Relaxed point defects in SbCa2Rb3O6 (C2/m)

Each is one defect in a periodic cell, named by the atoms that it adds and removes. Nearby atoms may have rearranged, and its site needn't be the most stable one. Unless it was free, the lattice is the bulk crystal's, which may come from another functional.

Sb in place of one O atom (Ca8O23Rb12Sb5, charge -2, atomic moments summing to 0.8 μB), loosely relaxed in r2SCAN:
48
Lattice="4.9254 -5.1209 -6.4133 4.9254 5.1209 -6.4133 6.9097 -5.1209 6.4165" pbc="T T T"
Rb 8.831 -1.79 -9.695
O 10.21 -3.577 -7.587
O 7.052 -1.405 -7.615
O 9.558 0.034 -7.554
O 6.945 1.495 -7.448
Ca 8.113 -3.416 -6.741
Sb 10.921 -5.093 -6.387
Sb 7.879 0.016 -6.416
Ca 13.87 -3.383 -6.336
Ca 10.881 -1.698 -6.33
O 9.215 -5.09 -5.391
O 14.881 -5.239 -5.256
O 8.819 -1.413 -5.348
O 6.206 0.023 -5.306
O 8.762 1.513 -5.318
O 5.769 3.421 -5.307
O 11.691 -3.601 -5.214
Sb 6.049 -3.445 -4.823
Rb 9.742 -6.811 -3.253
Rb 9.619 -3.411 -3.311
Rb 4.206 -0.093 -3.336
Rb 6.977 1.682 -3.286
Rb 12.669 -5.1 -3.165
Rb 12.712 -1.702 -3.17
Rb 9.979 0.064 -3.233
Rb 3.539 -3.304 -3.074
Rb 7.205 -1.464 -2.967
Rb 6.725 -5.526 -2.802
O 2.196 -0.047 -1.478
O 10.772 -8.495 -1.274
O 10.479 -5.044 -1.167
O 10.764 -1.688 -1.196
O 7.948 -3.685 -1.057
O 5.19 -1.448 -1.104
O 7.727 0.085 -0.976
O 8.052 -6.637 -0.939
Ca 11.751 -6.679 -0.19
Ca 5.874 -3.381 -0.02
Ca 11.79 -3.442 -0.021
Ca 8.815 -1.761 0.045
Ca 2.939 -1.61 -0.034
Sb 11.7 -0.149 0
Sb 8.846 -5.096 0.072
O 9.73 -6.52 1.161
O 7.128 -5.071 1.187
O 9.717 -3.635 1.164
O 6.773 -1.486 1.168
Rb 7.914 -3.354 3.295

Sb in place of one Rb atom (Ca8O24Rb11Sb5, charge +4), loosely relaxed in r2SCAN:
48
Lattice="4.9254 -5.1209 -6.4133 4.9254 5.1209 -6.4133 6.9097 -5.1209 6.4165" pbc="T T T"
Rb 8.881 -1.6 -9.573
O 6.992 -1.44 -7.513
O 9.675 -0.003 -7.499
O 6.99 1.435 -7.514
Ca 7.848 -3.382 -6.558
Ca 13.676 -3.523 -6.48
Ca 10.892 -1.588 -6.351
Sb 7.916 -0.001 -6.417
Sb 16.511 -5.121 -6.278
Ca 5.013 -1.695 -6.272
Ca 5.013 1.693 -6.273
O 9.088 -5.123 -5.623
O 11.492 -3.644 -5.61
O 5.829 -3.755 -5.427
O 8.796 -1.525 -5.374
O 8.795 1.523 -5.374
O 5.828 3.753 -5.427
O 14.856 -5.122 -5.218
O 6.256 -0.001 -5.219
Rb 6.947 -1.849 -3.347
Rb 6.946 1.846 -3.348
Rb 9.818 -6.793 -3.24
Rb 12.753 -5.125 -3.224
Rb 3.957 -3.527 -3.156
Rb 9.817 -3.453 -3.241
Rb 9.83 0 -3.22
Rb 6.926 -5.124 -3.141
Rb 12.682 -1.909 -3.126
Sb 3.75 -0.001 -3.012
O 4.797 -1.28 -1.775
O 2.273 -0.003 -1.817
O 4.794 1.277 -1.78
O 7.527 -0.001 -1.302
O 10.902 -8.779 -1.025
O 10.902 -1.464 -1.024
O 8.219 -6.595 -0.78
O 10.618 -5.122 -0.766
O 8.216 -3.648 -0.783
Sb 5.822 -0.005 -0.265
Ca 2.922 -1.744 -0.145
Ca 8.75 -1.6 -0.067
Ca 5.964 -3.534 0.061
Sb 8.97 -5.12 0.279
O 6.568 -1.482 0.808
O 7.292 -5.121 1.331
O 10.141 -6.397 1.899
O 10.136 -3.85 1.894
Rb 7.759 -3.214 3.289

Sb in place of one Rb atom (Ca8O24Rb11Sb5, charge +2), loosely relaxed in r2SCAN:
48
Lattice="4.9254 -5.1209 -6.4133 4.9254 5.1209 -6.4133 6.9097 -5.1209 6.4165" pbc="T T T"
Rb 8.88 -1.83 -9.548
O 9.594 -0.026 -7.559
O 7.004 1.486 -7.562
O 9.997 -3.599 -7.518
O 7.019 -1.501 -7.535
Ca 13.735 -3.393 -6.509
Sb 7.883 0.017 -6.462
Sb 10.842 -5.086 -6.411
Ca 7.954 -3.381 -6.416
Ca 10.822 -1.678 -6.405
Ca 4.944 1.704 -6.406
O 5.758 3.693 -5.365
O 9.13 -5.087 -5.284
O 11.725 -3.61 -5.32
O 8.729 -1.459 -5.321
O 6.16 0.006 -5.337
O 8.729 1.503 -5.346
O 5.641 -3.651 -5.203
O 15.096 -5.011 -5.146
Sb 4.027 -3.577 -4.002
Rb 9.847 -6.881 -3.28
Rb 9.871 -3.314 -3.263
Rb 9.862 0.023 -3.274
Rb 6.883 1.73 -3.263
Rb 6.94 -5.179 -3.212
Rb 12.769 -5.104 -3.17
Rb 12.843 -1.764 -3.22
Rb 6.88 -1.711 -3.19
Rb 3.913 -0.025 -3.189
O 7.961 -3.507 -1.211
O 10.99 -8.807 -1.08
O 10.516 -5.147 -1.053
O 10.909 -1.474 -1.105
O 5.062 -1.408 -1.104
O 7.641 0.035 -1.132
O 1.729 0.071 -1.14
O 8.09 -6.542 -1.035
Ca 11.877 -6.77 -0.087
Sb 8.767 -4.911 -0.133
Ca 5.816 -3.358 -0.102
Ca 2.994 -1.716 -0.074
Sb 11.879 -0.063 -0.141
Ca 8.805 -1.647 -0.013
O 7.221 -5.078 1.094
O 9.701 -3.638 1.069
O 6.779 -1.457 1.094
O 10.102 -7.236 1.473
Rb 7.875 -3.318 3.166

Sb in place of one Rb atom (Ca8O24Rb11Sb5, charge +3, atomic moments summing to 0.8 μB), loosely relaxed in r2SCAN:
48
Lattice="4.9254 -5.1209 -6.4133 4.9254 5.1209 -6.4133 6.9097 -5.1209 6.4165" pbc="T T T"
Rb 8.859 -1.872 -9.56
O 6.968 1.512 -7.562
O 10.01 -3.595 -7.52
O 6.98 -1.463 -7.505
O 9.552 -0.072 -7.497
Ca 7.952 -3.386 -6.459
Ca 13.763 -3.409 -6.476
Sb 10.843 -5.093 -6.42
Ca 10.911 -1.739 -6.406
Sb 7.752 0.075 -6.44
O 8.773 -1.388 -5.425
O 8.69 1.494 -5.367
O 5.756 3.696 -5.375
O 9.13 -5.073 -5.297
O 11.726 -3.609 -5.323
O 6.105 0.01 -5.3
O 5.67 -3.656 -5.208
O 15.122 -5.032 -5.145
Sb 4.093 -3.646 -3.968
Rb 9.857 -6.882 -3.282
Rb 7.011 -5.192 -3.259
Rb 9.889 -3.314 -3.251
Rb 9.863 0.028 -3.283
Rb 12.77 -5.085 -3.192
Rb 12.868 -1.776 -3.234
Rb 6.899 -1.708 -3.18
Rb 3.927 -0.05 -3.195
Rb 6.881 1.743 -3.243
O 7.936 -3.496 -1.226
O 1.736 0.075 -1.159
O 10.99 -8.805 -1.073
O 10.908 -1.476 -1.117
O 5.072 -1.415 -1.121
O 7.647 0.05 -1.125
O 8.107 -6.553 -1.013
O 10.504 -5.143 -1.049
Sb 8.749 -4.884 -0.151
Ca 11.831 -6.782 -0.057
Ca 2.998 -1.696 -0.09
Ca 11.811 -3.403 0.011
Ca 5.835 -3.325 -0.043
Ca 8.804 -1.637 -0.015
O 7.195 -5.067 1.07
O 9.682 -3.631 1.068
O 6.778 -1.45 1.092
O 10.132 -7.3 1.559
Rb 7.874 -3.308 3.163
Sb 6.965 -5.191 6.249

Sb in place of one Ca atom (Ca7O24Rb12Sb5, charge +3), loosely relaxed in r2SCAN:
48
Lattice="4.9254 -5.1209 -6.4133 4.9254 5.1209 -6.4133 6.9097 -5.1209 6.4165" pbc="T T T"
Rb 8.804 -1.77 -9.639
O 9.499 -0.075 -7.555
O 9.977 -3.643 -7.516
O 6.699 -1.559 -7.463
O 6.965 1.414 -7.464
Sb 4.928 -5.072 -6.417
Ca 7.927 -3.435 -6.407
Ca 13.76 -3.435 -6.434
Sb 4.936 -1.702 -6.42
Ca 10.846 -1.737 -6.42
Sb 7.856 -0.022 -6.414
O 5.685 -3.306 -5.365
O 5.925 -0.243 -5.353
O 9.13 -5.112 -5.289
O 15.091 -5.04 -5.347
O 11.713 -3.643 -5.321
O 8.664 -1.482 -5.338
O 8.652 1.426 -5.298
O 5.77 3.746 -5.285
Rb 9.836 -6.88 -3.282
Rb 12.859 -5.13 -3.285
Rb 6.894 -5.089 -3.203
Rb 9.922 -3.378 -3.225
Rb 12.889 -1.769 -3.199
Rb 9.871 0.035 -3.222
Rb 6.843 1.742 -3.2
Rb 3.953 -3.369 -3.142
Rb 6.928 -1.758 -3.145
Rb 3.905 -0.007 -3.137
O 11.08 -8.423 -1.056
O 8.104 -6.602 -1.087
O 10.842 -5.37 -1.067
O 8.113 -3.692 -1.13
O 5.047 -1.511 -1.084
O 10.997 -1.373 -1.138
O 7.633 0.008 -1.135
O 1.67 0.08 -1.077
Sb 8.906 -5.139 -0.012
Ca 5.921 -3.433 -0.006
Ca 11.838 -3.345 -0.005
Ca 2.972 -1.695 0.027
Ca 8.867 -1.694 -0.038
Sb 5.919 -0.014 -0.005
O 10.072 -6.679 1.03
O 9.803 -3.707 1.038
O 7.266 -5.196 1.131
O 6.793 -1.511 1.073
Rb 7.885 -3.368 3.13

One Rb vacancy (Ca18O54Rb26Sb9, charge -1), loosely relaxed in r2SCAN:
107
Lattice="1.9666 10.2418 -6.4141 -3.9509 -10.2418 -6.4157 -10.843 5.1209 6.4117" pbc="T T T"
Rb -5.707 0.067 -9.68
Rb -2.977 -5.088 -9.603
Rb -2.97 -1.659 -9.627
O -5.208 -5.105 -7.571
O -4.814 -1.489 -7.509
O -8.161 0 -7.532
O -2.241 -0.033 -7.487
O -4.823 1.469 -7.474
O -7.748 3.63 -7.537
O -1.841 3.651 -7.467
O -5.196 5.118 -7.548
O -1.856 6.589 -7.527
Ca -3.965 -6.849 -6.394
Ca -3.954 -3.425 -6.411
Ca -6.903 -1.702 -6.419
Sb -9.867 -0.005 -6.411
Sb -3.949 -0.003 -6.404
Ca -6.901 1.696 -6.405
Ca -1.019 1.703 -6.433
Ca -9.865 3.417 -6.419
Ca -3.935 3.393 -6.439
Sb -6.901 5.115 -6.427
Sb -0.989 5.118 -6.405
Ca -3.945 6.816 -6.416
Ca -0.987 8.535 -6.438
O -6.061 -6.588 -5.365
O -11.953 6.591 -5.358
O -2.7 -5.131 -5.283
O -6.051 -3.649 -5.309
O -9.01 -1.487 -5.305
O -3.106 -1.498 -5.284
O -5.658 -0.019 -5.257
O -9.013 1.475 -5.302
O -3.092 1.478 -5.283
O -11.955 3.633 -5.323
O -6.048 3.644 -5.309
O -0.116 3.65 -5.285
O -8.61 5.118 -5.307
O -2.691 5.139 -5.26
O -6.057 6.603 -5.314
O -0.13 6.609 -5.315
O -3.081 8.769 -5.303
O 0.261 10.214 -5.342
Rb -7.739 -6.969 -3.193
Rb -4.93 -5.278 -3.209
Rb -10.808 -5.146 -3.232
Rb -7.88 -3.379 -3.214
Rb -1.985 -3.382 -3.208
Rb -10.852 -1.778 -3.209
Rb -4.94 -1.827 -3.2
Rb -7.888 -0.006 -3.205
Rb -1.98 -0.013 -3.208
Rb -10.868 1.793 -3.214
Rb -4.943 1.776 -3.201
Rb -1.974 3.345 -3.206
Rb -7.931 3.373 -3.222
Rb -4.936 5.135 -3.226
Rb -11.072 5.186 -3.153
Rb -7.939 6.885 -3.223
Rb -1.966 6.936 -3.205
Rb -11.002 8.391 -3.225
Rb -4.912 8.495 -3.198
Rb -7.931 10.218 -3.196
Rb -4.885 11.996 -3.201
O -13.081 -5.14 -1.159
O -9.73 -3.646 -1.121
O -12.697 -1.479 -1.115
O -6.776 -1.482 -1.098
O -0.842 -1.499 -1.13
O -10.135 -0.004 -1.135
O -4.218 -0.003 -1.14
O -12.688 1.481 -1.098
O -6.783 1.475 -1.106
O -0.857 1.476 -1.133
O -9.751 3.644 -1.116
O -3.833 3.649 -1.131
O -7.176 5.118 -1.141
O -9.745 6.599 -1.11
O -3.822 6.605 -1.112
O -6.775 8.761 -1.107
O -10.127 10.235 -1.133
O -6.768 11.711 -1.114
Ca -11.839 -3.428 -0.017
Ca -8.879 -1.709 -0.003
Sb -11.841 -0.011 0.002
Sb -5.912 0 0.002
Ca -8.877 1.702 -0.001
Ca -2.932 1.705 0.016
Ca -11.841 3.409 0.025
Ca -5.909 3.411 -0.003
Sb -8.884 5.121 -0.011
Sb -2.961 5.121 -0.016
Ca -5.923 6.824 -0.011
Ca -8.886 8.533 -0.005
Ca -8.87 11.947 -0.001
O -10.989 -1.493 1.11
O -7.623 -0.003 1.132
O -10.971 1.463 1.11
O -5.05 1.478 1.101
O -8.018 3.64 1.091
O -10.578 5.12 1.132
O -4.668 5.118 1.125
O -8.015 6.593 1.1
O -7.62 10.236 1.133
Rb -9.84 3.329 3.197
Rb -9.853 6.893 3.198
Sb -10.841 5.119 6.402
